Relaxed structures: La3NiAl5

In La3NiAl5, every La atom was replaced by Sc or Y. Each began in the structure of La3NiAl5, and the atoms and the lattice relaxed within its symmetry.

La3NiAl5 (P-62m), relaxed in SCAN (VASP):
{"group": "P-62m", "cell": {"a": 7.223, "c": 4.507}, "sites": [["Al", "2d", "1/3", "2/3", 0.5], ["Al", "3g", 0, 0.2263, 0.5], ["La", "3f", 0, 0.6035, 0], ["Ni", "1a", 0, 0, 0]]}

Sc3NiAl5 (P-62m), relaxed in LDA (VASP):
{"group": "P-62m", "cell": {"a": 6.626, "c": 3.986}, "sites": [["Al", "2d", "1/3", "2/3", 0.5], ["Al", "3g", 0, 0.2327, 0.5], ["Ni", "1a", 0, 0, 0], ["Sc", "3f", 0, 0.5955, 0]]}

Sc3NiAl5 (P-62m), relaxed in SCAN (VASP):
{"group": "P-62m", "cell": {"a": 6.69, "c": 4.056}, "sites": [["Al", "2d", "1/3", "2/3", 0.5], ["Al", "3g", 0, 0.2328, 0.5], ["Ni", "1a", 0, 0, 0], ["Sc", "3f", 0, 0.5944, 0]]}

Sc3NiAl5 (P-62m), relaxed in r2SCAN-L (VASP):
{"group": "P-62m", "cell": {"a": 6.664, "c": 4.067}, "sites": [["Al", "2d", "1/3", "2/3", 0.5], ["Al", "3g", 0, 0.2327, 0.5], ["Ni", "1a", 0, 0, 0], ["Sc", "3f", 0, 0.5924, 0]]}

Sc3NiAl5 (P-62m), relaxed in HSE06 (our DFT code):
{"group": "P-62m", "cell": {"a": 6.687, "c": 4.087}, "sites": [["Al", "2d", "1/3", "2/3", 0.5], ["Al", "3g", 0, 0.2324, 0.5], ["Ni", "1a", 0, 0, 0], ["Sc", "3f", 0, 0.5925, 0]]}

Y3NiAl5 (P-62m), relaxed in PBEsol (our DFT code):
{"group": "P-62m", "cell": {"a": 6.918, "c": 4.254}, "sites": [["Al", "2d", "1/3", "2/3", 0.5], ["Al", "3g", 0, 0.2295, 0.5], ["Ni", "1a", 0, 0, 0], ["Y", "3f", 0, 0.5973, 0]]}

Y3NiAl5 (P-62m), relaxed in LDA (VASP):
{"group": "P-62m", "cell": {"a": 6.864, "c": 4.214}, "sites": [["Al", "2d", "1/3", "2/3", 0.5], ["Al", "3g", 0, 0.2295, 0.5], ["Ni", "1a", 0, 0, 0], ["Y", "3f", 0, 0.5984, 0]]}

Y3NiAl5 (P-62m), relaxed in SCAN (VASP):
{"group": "P-62m", "cell": {"a": 6.948, "c": 4.282}, "sites": [["Al", "2d", "1/3", "2/3", 0.5], ["Al", "3g", 0, 0.2302, 0.5], ["Ni", "1a", 0, 0, 0], ["Y", "3f", 0, 0.5985, 0]]}

Y3NiAl5 (P-62m), relaxed in r2SCAN-L (VASP):
{"group": "P-62m", "cell": {"a": 6.925, "c": 4.287}, "sites": [["Al", "2d", "1/3", "2/3", 0.5], ["Al", "3g", 0, 0.2296, 0.5], ["Ni", "1a", 0, 0, 0], ["Y", "3f", 0, 0.5961, 0]]}

Y3NiAl5 (P-62m), relaxed in HSE06 (our DFT code):
{"group": "P-62m", "cell": {"a": 6.951, "c": 4.305}, "sites": [["Al", "2d", "1/3", "2/3", 0.5], ["Al", "3g", 0, 0.2297, 0.5], ["Ni", "1a", 0, 0, 0], ["Y", "3f", 0, 0.5967, 0]]}

Sc3NiAl5 (P-62m), held on the lattice of La3NiAl5, relaxed in r2SCAN (our DFT code):
{"group": "P-62m", "cell": {"a": 7.243, "c": 4.54}, "sites": [["Al", "2d", "1/3", "2/3", 0.5], ["Al", "3g", 0, 0.2291, 0.5], ["Ni", "1a", 0, 0, 0], ["Sc", "3f", 0, 0.6146, 0]]}

Sc3NiAl5 (P-62m), held on the lattice of La3NiAl5, relaxed in PBEsol (our DFT code):
{"group": "P-62m", "cell": {"a": 7.162, "c": 4.464}, "sites": [["Al", "2d", "1/3", "2/3", 0.5], ["Al", "3g", 0, 0.2299, 0.5], ["Ni", "1a", 0, 0, 0], ["Sc", "3f", 0, 0.6109, 0]]}

Sc3NiAl5 (P-62m), held on the lattice of La3NiAl5, relaxed in LDA (VASP):
{"group": "P-62m", "cell": {"a": 7.1, "c": 4.433}, "sites": [["Al", "2d", "1/3", "2/3", 0.5], ["Al", "3g", 0, 0.2301, 0.5], ["Ni", "1a", 0, 0, 0], ["Sc", "3f", 0, 0.6134, 0]]}

Sc3NiAl5 (P-62m), held on the lattice of La3NiAl5, relaxed in SCAN (VASP):
{"group": "P-62m", "cell": {"a": 7.224, "c": 4.508}, "sites": [["Al", "2d", "1/3", "2/3", 0.5], ["Al", "3g", 0, 0.2311, 0.5], ["Ni", "1a", 0, 0, 0], ["Sc", "3f", 0, 0.6134, 0]]}

Sc3NiAl5 (P-62m), held on the lattice of La3NiAl5, relaxed in r2SCAN-L (VASP):
{"group": "P-62m", "cell": {"a": 7.224, "c": 4.516}, "sites": [["Al", "2d", "1/3", "2/3", 0.5], ["Al", "3g", 0, 0.2297, 0.5], ["Ni", "1a", 0, 0, 0], ["Sc", "3f", 0, 0.6138, 0]]}

Sc3NiAl5 (P-62m), held on the lattice of La3NiAl5, relaxed in HSE06 (our DFT code):
{"group": "P-62m", "cell": {"a": 7.25, "c": 4.533}, "sites": [["Al", "2d", "1/3", "2/3", 0.5], ["Al", "3g", 0, 0.23, 0.5], ["Ni", "1a", 0, 0, 0], ["Sc", "3f", 0, 0.6117, 0]]}
